Relaxed structures: amorphous In48Ga38Sn14 oxide

A learned potential made each cell by melting and quenching, and DFT then relaxed it at 0 K.

A cell of the glass, with its volume free (Ga15In19O61Sn5), relaxed in r2SCAN+rVV10:
100
Lattice="10.8091 0 0 0 10.8091 0 0 0 10.8091" pbc="T T T"
O 6.737 1.109 0.247
O 8.493 3.415 0.247
In 8.491 10.421 0.334
O 7.847 6.691 0.403
O 2.874 4.417 0.457
O 5.126 7.025 0.581
Sn 2.369 0.352 0.717
O 3.885 1.746 0.74
O 10.64 6.639 0.671
O 0.765 9.88 0.811
O 0.813 1.893 1.153
Ga 5.253 8.747 1.405
In 3.489 6.144 1.59
Ga 6.505 6.199 1.596
Ga 5.416 1.152 1.655
Ga 7.818 3.15 1.993
O 9.153 9.834 2.162
O 7.683 4.962 2.306
O 5.309 10.326 2.398
O 6.105 2.612 2.468
Sn 0.184 6.421 2.588
O 6.575 7.833 2.642
Ga 0.258 9.962 2.7
O 2.418 10.777 2.725
O 8.883 1.944 2.829
O 1.921 5.539 2.813
O 4.003 7.9 2.813
In 0.035 2.727 2.879
O 5.167 5.43 2.88
O 10.113 4.617 2.987
O 0.947 8.213 3.157
In 8.199 8.562 3.723
O 0.316 0.843 3.811
O 9.519 6.892 3.86
In 3.745 9.595 3.944
O 3.365 3.119 4.042
Ga 8.461 5.329 3.952
In 5.383 3.643 4.141
Ga 5.344 6.944 4.123
In 9.01 0.606 4.496
O 10.03 9.527 4.516
In 2.292 1.382 4.552
In 2.308 4.755 4.699
O 7.484 3.999 4.796
O 7.199 6.714 4.85
O 7.387 10.139 4.872
O 4.146 0.437 5.044
O 0.797 3.234 5.008
Ga 0.513 8.292 5.076
O 4.023 5.91 5.221
O 4.905 8.335 5.424
O 2.214 8.924 5.551
O 1.347 6.393 5.658
O 5.636 2.48 5.939
O 8.899 2.012 6.028
Ga 3.21 7.399 6.082
Ga 10.369 3.16 6.396
Ga 7.191 3.251 6.502
O 9.706 4.925 6.479
In 6.218 9.642 6.513
O 10.175 7.805 6.592
O 2.243 1.437 6.675
In 7.83 6.227 6.769
In 4.285 1.326 6.986
O 6.334 4.862 7.149
Ga 0.134 6.194 7.053
O 10.02 10.606 7.275
O 7.615 8.302 7.455
Ga 9.329 9.001 7.719
O 3.199 6.815 7.83
In 1.207 0.194 7.869
Ga 8.842 1.173 7.925
O 4.565 10.077 7.859
O 7.223 0.132 8.025
O 10.691 2.265 8.012
O 7.972 2.864 8.15
In 4.817 5.455 8.36
O 3.091 4.153 8.669
O 8.408 6.126 8.76
O 0.469 6.395 8.817
O 5.517 7.412 8.789
O 1.607 9.201 8.764
O 4.898 1.947 8.976
In 3.573 8.415 9.164
Sn 7.332 7.677 9.569
O 9.263 8.797 9.615
In 5.619 10.802 9.55
O 1.806 1.173 9.695
O 9.394 0.937 9.846
In 6.852 2.899 9.812
Sn 1.857 5.325 9.773
Sn 0.094 2.22 10.101
Ga 3.906 3.176 10.221
O 0.214 4.175 10.18
O 5.449 4.339 10.189
In 0.509 8.247 10.273
In 9.269 5.321 10.498
O 2.432 7.111 10.615
O 6.704 9.284 10.695
O 3.948 9.814 10.792

A cell of the glass, with its volume free (Ga15In19O63Sn6), relaxed in r2SCAN+rVV10:
103
Lattice="10.8745 0 0 0 10.8745 0 0 0 10.8745" pbc="T T T"
O 0.129 0.712 0.098
In 1.492 2.277 0.302
In 3.192 8.035 0.253
O 2.137 6.156 0.409
O 7.833 10.028 0.536
O 5.905 1.663 0.753
O 3.718 3.911 0.929
Ga 8.46 7.12 0.962
O 10.106 6.201 1.062
Sn 9.815 10.248 1.106
O 0.811 4.039 1.439
Ga 4.179 2.048 1.549
In 5.967 10.199 1.49
In 7.809 2.103 1.636
In 5.652 4.928 1.642
O 7.112 6.399 1.963
O 0.642 9.599 1.994
Ga 2.525 5.094 2.055
O 8.975 8.486 2.156
O 2.218 1.72 2.256
O 8.409 3.873 2.34
O 3.161 8.635 2.263
O 4.366 0.321 2.446
O 9.523 0.932 2.352
O 4.11 6.099 2.495
Sn 10.139 4.716 2.647
In 0.025 7.747 2.695
O 5.36 3.217 2.886
O 6.087 8.765 3.041
In 2.339 10.499 3.042
O 7.059 0.591 3.135
O 1.142 6.015 3.117
O 2.652 4.053 3.748
O 9.431 6.325 3.746
Sn 7.447 7.317 3.707
Sn 4.345 7.752 3.7
Ga 1.595 2.518 3.856
Ga 8.753 0.464 3.958
O 10.797 3.413 4.092
In 5.323 0.434 4.37
Ga 4.346 3.614 4.372
O 0.879 8.234 4.545
O 1.255 0.846 4.617
O 5.787 6.694 4.641
O 3.874 9.646 4.665
Ga 1.495 6.482 4.905
O 9.42 9.939 4.894
O 3.933 1.855 4.966
O 8.66 1.729 5.293
O 3.205 6.983 5.331
Ga 9.646 3.247 5.534
O 8.393 4.602 5.471
O 8.125 7.559 5.534
Ga 0.065 9.297 5.769
O 4.705 4.55 5.934
O 6.558 10.622 5.919
Ga 9.316 6.182 5.967
O 0.284 5.773 6.067
O 6.127 2.493 6.308
In 8.065 9.342 6.54
Ga 7.39 1.288 6.629
In 1.399 1.172 6.741
O 2.195 3.062 6.701
In 6.741 4.494 6.703
In 3.428 9.499 6.69
Ga 4.227 6.224 6.802
O 1.432 9.916 6.782
In 4.16 2.479 7.095
O 10.425 3.119 7.183
O 9.944 8.626 7.16
O 4.469 8.055 7.625
O 3.466 0.483 7.743
In 1.076 4.605 7.719
O 8.527 0.482 7.829
O 8.737 6.037 7.758
O 5.869 5.969 7.888
O 2.908 5.654 7.961
O 7.602 3.31 8.346
O 7.252 8.854 8.418
O 0.439 0.91 8.521
In 9.659 2.166 8.938
O 4.672 3.395 8.902
In 9.732 7.581 8.879
O 5.745 0.779 8.976
O 0.314 6.166 9.108
Sn 5.853 7.615 9.082
In 8.25 4.963 9.517
In 7.474 10.618 9.498
Ga 3.995 0.037 9.585
Ga 0.783 10.365 9.631
O 1.636 3.814 9.725
Sn 6.256 2.573 9.791
In 3.521 4.904 9.832
O 2.455 9.594 9.826
O 7.895 7.014 10.115
O 9.886 3.913 10.176
O 10.233 9.221 10.158
O 8.156 1.666 10.376
O 4.71 6.671 10.429
O 5.054 9.418 10.477
Ga 0.471 5.16 10.661
O 3.346 1.307 10.77
O 6.677 4.278 10.811

A cell of the glass, with its volume free (Ga15In19O61Sn5), relaxed in r2SCAN+rVV10:
100
Lattice="10.7811 0 0 0 10.7811 0 0 0 10.7811" pbc="T T T"
O 2.148 0.573 0.098
Sn 4.018 1.344 0.189
O 5.485 2.92 0.379
O 6.634 5.712 0.369
Ga 2.66 7.257 0.387
O 9.666 1.468 0.84
O 0.842 6.665 0.802
O 0.65 3.662 0.919
Ga 7.8 1.295 1.156
O 4.833 10.625 1.365
In 0.392 0.234 1.575
In 9.912 7.567 1.771
In 6.445 9.24 1.799
O 3.423 2.201 1.901
In 9.603 3.436 2.011
In 4.894 3.901 2.128
O 3.08 4.902 2.123
Ga 7.403 6.018 2.055
O 7.529 2.833 2.237
O 3.196 7.543 2.15
O 7.824 7.779 2.343
O 9.153 5.517 2.386
O 7.682 10.737 2.354
Sn 1.88 3.321 2.49
In 3.561 9.627 2.674
O 1.605 9.892 2.769
O 0.417 1.965 2.929
O 6.058 5.405 3.125
Ga 2.013 6.322 3.071
O 9.994 9.975 3.293
O 0.884 4.8 3.508
O 0.348 7.384 3.508
O 5.329 8.737 3.572
O 5.292 2.905 3.898
Ga 7.184 2.829 4.095
Ga 8.518 10.608 4.144
In 4.965 6.795 4.229
O 9.251 3.414 4.273
Ga 0.632 9.189 4.298
O 4.014 0.094 4.4
O 2.476 2.924 4.422
In 9.976 5.556 4.45
O 3.094 6.122 4.593
O 7.161 1.038 4.697
Ga 3.987 1.944 4.686
In 0.228 2.175 5.025
O 2.252 8.677 5.244
O 7.707 9.263 5.164
In 5.879 10.177 5.29
O 1.119 0.289 5.508
In 2.42 4.595 5.821
O 9.403 0.962 5.874
O 6.952 3.357 5.902
O 8.649 6.07 5.948
O 10.439 8.724 6.02
O 5.839 6.784 6.115
O 0.587 5.699 6.175
Sn 2.871 10.35 6.198
O 3.744 1.389 6.498
Ga 8.024 2.002 6.618
O 1.133 3.108 6.691
In 8.461 8.082 6.683
O 4.58 9.419 6.769
O 4.171 4.121 6.886
In 6.811 5.113 6.933
In 1.358 7.576 6.892
In 10.594 10.584 7.206
O 6.705 0.882 7.39
O 3.173 6.747 7.454
Ga 4.828 7.692 7.455
In 9.955 5.194 7.738
O 8.911 3.201 7.778
In 4.942 2.277 7.908
O 1.755 9.766 7.912
O 6.744 8.607 8.003
Ga 1.492 2.667 8.439
O 8.067 6.121 8.37
O 9.125 9.55 8.36
O 0.076 7.092 8.519
O 0.301 1.254 8.73
O 6.039 3.962 8.671
In 3.929 5.093 8.715
O 5.309 6.666 8.957
Sn 6.681 10.402 9.013
O 0.437 4.163 9.107
O 3.18 2.795 9.238
O 4.876 0.589 9.297
Ga 10.055 8.407 9.532
In 9.497 2.285 9.607
Sn 7.074 7.202 9.747
Ga 1.925 9.873 9.804
O 7.605 1.06 10.091
O 3.178 8.623 10.151
Ga 6.829 3.965 10.343
O 2.794 5.595 10.308
O 6.557 9.006 10.526
Ga 1.035 5.072 10.608
O 8.91 7.513 10.646
O 8.596 3.781 10.715
O 0.285 9.428 10.705

A cell of the glass, with its volume free (Ga15In19O63Sn6), relaxed in r2SCAN+rVV10:
103
Lattice="10.9806 0 0 0 10.9806 0 0 0 10.9806" pbc="T T T"
Ga 9.702 1.93 0.129
Sn 5.969 6.163 0.057
Sn 5.269 0.351 0.239
O 9.54 6.038 0.165
O 5.252 4.168 0.332
O 1.678 9.153 0.29
O 6.742 9.957 0.382
In 1.952 2.072 0.462
In 10.702 7.78 0.467
O 0.09 3.03 0.591
O 9.832 9.601 0.59
O 1.389 6.34 0.708
O 4.748 7.494 0.9
O 0.937 0.441 1.342
O 8.105 3.796 1.295
O 8.953 1.142 1.63
Ga 4.66 2.954 1.643
O 3.96 10.46 1.748
O 5.843 1.437 1.89
O 6.81 6.117 1.893
In 8.156 9.64 1.856
Sn 8.805 5.692 2.042
O 2.908 3.073 2.101
Sn 2.047 9.787 2.151
O 8.91 7.682 2.578
O 2.901 7.991 2.642
O 0.488 8.199 2.562
Ga 1.336 6.504 2.66
Ga 4.748 7.992 2.725
In 7.595 2.418 2.791
O 10.691 5.343 2.786
In 10.664 0.864 3.111
O 5.521 3.696 3.161
O 6.205 9.123 3.169
In 5.167 0.025 3.458
O 0.593 2.718 3.646
O 9.401 10.199 3.567
Ga 2.251 3.413 3.754
O 8.407 4.723 3.834
O 2.251 5.366 3.751
Ga 10.12 8.515 3.812
O 1.449 10.588 3.883
In 6.412 5.485 4.026
Ga 10.203 3.893 4.117
O 9.168 2.149 4.223
O 4.754 6.768 4.238
O 3.746 1.43 4.31
O 6.463 1.476 4.431
Ga 5.027 2.774 4.783
O 4.329 9.754 4.949
Ga 3.45 5.696 5.135
O 7.307 7.009 5.166
O 3.244 3.712 5.348
O 10.619 7.69 5.368
Sn 2.715 10.933 5.472
In 6.024 8.606 5.562
In 8.057 1.083 5.719
O 5.778 4.257 5.662
O 10.519 4.671 5.746
In 9.091 6.252 5.834
O 7.623 10 5.907
O 1.318 1.293 6.139
O 2.096 9.457 6.729
O 3.108 6.247 6.785
O 3.715 0.757 7.138
O 10.337 10.144 7.134
O 9.492 1.75 7.195
In 2.761 2.661 7.218
O 6.875 1.923 7.273
Ga 8.662 9.367 7.292
O 8.272 4.912 7.358
In 0.469 8.307 7.358
O 9.08 7.601 7.539
In 10.11 3.775 7.598
In 6.431 3.912 7.577
O 5.549 8.207 7.666
Sn 0.241 0.865 7.81
Ga 4.1 7.109 8.009
O 4.418 3.569 8.193
O 0.903 2.792 8.258
In 3.207 10.15 8.43
O 7.743 10.072 8.709
In 8.013 1.139 8.841
O 10.628 5.456 8.761
O 2.818 8.111 8.897
In 8.662 6.252 9.099
O 1.532 0.151 9.263
O 10.953 8.494 9.398
O 6.942 4.922 9.63
Ga 6.438 9.107 9.553
O 10.066 0.662 9.72
O 8.863 2.969 9.743
O 4.343 6.064 9.658
O 4.825 10.07 9.706
Ga 4.005 4.146 9.855
O 7.153 7.482 10.067
O 6.592 1.703 10.288
O 2.311 3.916 10.347
Ga 0.21 10.196 10.354
In 0.438 4.772 10.522
Ga 7.243 3.401 10.681
In 2.944 7.533 10.862
O 3.954 1.847 10.962

A cell of the glass, with its volume free (Ga15In19O63Sn6), relaxed in r2SCAN+rVV10:
103
Lattice="10.9191 0 0 0 10.9191 0 0 0 10.9191" pbc="T T T"
In 2.968 4.772 0.039
O 7.505 6.59 0.528
In 0.265 6.681 0.571
O 4.048 10.615 0.623
Ga 8.421 4.837 0.703
O 1.484 1.812 0.819
O 9.673 3.269 0.758
Sn 2.885 8.924 0.929
Ga 0.013 9.884 0.929
Ga 6.223 3.106 0.992
Sn 8.205 0.236 1.086
O 4.425 2.868 1.103
O 9.937 8.333 1.167
O 6.886 9.699 1.271
Sn 5.663 6.277 1.479
O 1.412 4.771 1.556
O 4.58 8.035 1.64
O 1.811 7.447 1.841
O 7.275 1.821 1.851
O 9.713 5.707 1.888
O 6.807 4.59 1.963
O 1.526 10.191 2.059
O 9.869 0.125 2.229
O 4.046 5.243 2.239
Sn 10.716 3.844 2.398
Ga 1.654 1.079 2.538
In 8.703 7.602 2.649
In 5.615 9.331 2.914
Ga 4.063 3.476 3.002
O 6.586 7.374 3.04
O 3.211 1.79 3.23
In 2.234 5.961 3.256
O 0.569 2.291 3.427
O 9.085 3.604 3.561
In 7.54 2.21 3.842
O 3.836 9.768 3.948
O 6.33 0.156 3.954
O 8.504 9.322 3.959
O 5.501 2.893 4.174
O 0.335 4.927 4.236
In 10.239 10.535 4.25
O 2.996 4.259 4.434
In 4.379 0.788 4.523
O 8.506 6.575 4.612
O 1.296 0.071 4.858
O 2.712 7.049 4.925
Ga 6.707 7.011 4.893
O 0.04 8.6 5.036
In 2.164 9.016 4.983
O 8.674 0.934 5.095
Sn 9.389 4.906 5.08
Ga 7.444 10.244 5.245
In 1.419 3.124 5.262
O 5.472 5.768 5.289
O 7.705 3.68 5.599
Ga 5.909 4.042 5.657
O 6.348 8.618 5.663
In 3.431 5.581 6.263
O 4.994 0.633 6.424
O 10.903 2.142 6.44
O 2.688 2 6.744
Ga 10.253 8.33 6.713
In 8.878 2.329 6.787
O 4.656 3.865 6.955
O 9.688 4.681 7.031
In 1.149 0.45 7.054
O 1.694 4.552 7.081
O 7.685 10.343 7.082
O 2.558 9.651 7.182
O 8.679 7.733 7.41
Ga 6.929 8.606 7.512
Ga 4.831 2.147 7.605
O 0.516 7.226 7.635
O 10.586 9.977 7.581
Ga 4.198 10.393 7.614
O 6.742 2.354 7.721
O 3.515 6.827 7.874
Ga 1.991 2.989 8.247
O 5.359 9.237 8.348
Sn 0.191 5.376 8.356
O 6.442 6.867 8.365
In 8.964 10.504 8.742
O 9.17 1.775 8.796
In 2.05 8.101 8.773
O 4.426 0.837 8.944
O 1.469 1.207 9.048
Ga 4.796 6.99 9.152
O 0.546 3.671 9.275
Ga 7.452 2.297 9.368
O 3.33 3.301 9.527
In 8.178 7.088 9.491
O 7.682 9.11 9.587
O 9.761 5.859 9.925
O 1.594 6.155 9.911
O 3.766 8.361 10.055
O 7.072 0.77 10.342
In 10.812 2.017 10.313
In 5.723 9.981 10.312
O 7.23 3.736 10.455
In 3.215 1.432 10.604
O 4.78 5.796 10.61
O 1.223 9.06 10.565
O 9.832 0.047 10.675

A cell of the glass, with its volume free (Ga15In19O61Sn5), relaxed in r2SCAN+rVV10:
100
Lattice="10.7162 0 0 0 10.7162 0 0 0 10.7162" pbc="T T T"
O 5.581 0.27 0.045
Ga 1.213 8.812 0.205
Ga 3.365 6.731 0.307
O 8.49 0.86 0.479
O 4.821 8.001 0.541
O 1.82 5.147 0.648
O 4.337 2.767 0.727
O 7.192 7.09 0.94
Ga 6.099 5.578 1
O 10.005 6.446 1.18
In 3.029 1.168 1.313
Ga 6.924 0.346 1.362
In 8.613 2.917 1.44
Sn 8.904 8.158 1.402
O 4.324 5.483 1.487
O 2.14 7.689 1.551
O 10.571 9.236 1.588
O 6.912 4.28 2.004
Ga 5.771 8.371 2.093
O 7.375 9.437 2.12
Sn 5.278 3.23 2.506
O 6.508 1.558 2.696
In 2.248 5.572 2.691
O 1.916 0.196 2.787
O 4.688 9.759 2.801
O 9.314 1.509 2.868
O 9.674 4.038 2.909
Ga 9.775 5.799 2.904
In 2.845 8.859 3.142
O 3.999 1.84 3.222
In 10.554 10.632 3.176
O 8.807 7.314 3.272
O 6.077 7.246 3.496
O 1.99 3.821 3.819
O 0.551 6.258 3.921
O 3.362 6.881 3.883
O 5.101 4.34 4.191
In 5.358 0.441 4.304
In 2.319 1.747 4.477
In 9.629 2.744 4.592
Ga 4.928 6.236 4.611
In 7.602 8.183 4.723
O 9.641 9.393 4.705
O 1.65 8.968 4.784
O 0.421 1.11 4.927
O 7.95 3.844 5.339
Sn 0.138 7.74 5.263
O 6.496 9.777 5.398
O 3.55 0.257 5.505
In 1.793 4.669 5.718
O 8.624 1.323 5.947
O 5.599 1.902 5.969
Ga 4.76 3.696 5.957
O 6.223 6.721 6.031
O 9.021 7.211 6.103
O 3.072 2.832 6.233
O 0.113 3.526 6.233
O 3.832 5.358 6.191
In 10.15 0.025 6.432
In 7.9 5.484 6.577
O 0.886 6.331 6.578
In 2.607 9.462 6.639
Sn 7.339 2.516 6.838
O 0.43 8.93 7.056
Ga 3.71 1.338 7.275
O 6.086 4.195 7.285
O 3.455 7.756 7.282
In 6.471 9.946 7.432
O 2.018 0.532 7.729
In 4.979 6.331 7.774
O 8.619 9.751 7.756
Ga 10.466 3.296 8.019
O 8.613 3.745 7.983
O 4.53 10.448 7.968
In 9.671 7.922 8.244
In 1.942 6.666 8.305
O 7.061 1.119 8.437
O 10.278 1.453 8.51
O 8.294 6.35 8.6
O 5.935 8.223 8.657
O 4.204 2.404 8.786
O 0.958 4.402 8.914
O 3.576 5.639 9.309
Ga 1.317 0.697 9.431
Sn 8.958 0.122 9.457
Ga 7.814 4.425 9.551
O 0.272 7.052 9.59
O 0.123 9.98 9.74
Ga 5.689 1.903 9.785
O 6.281 5.561 9.832
Ga 7.131 7.36 9.762
O 2.603 8.045 9.787
In 4.286 9.424 9.786
In 2.873 3.72 9.985
O 8.464 8.768 10.156
O 7.009 2.986 10.424
Ga 0.105 5.385 10.53
O 1.674 2.101 10.6
O 9.376 4.176 10.582
O 2.562 10.35 10.692
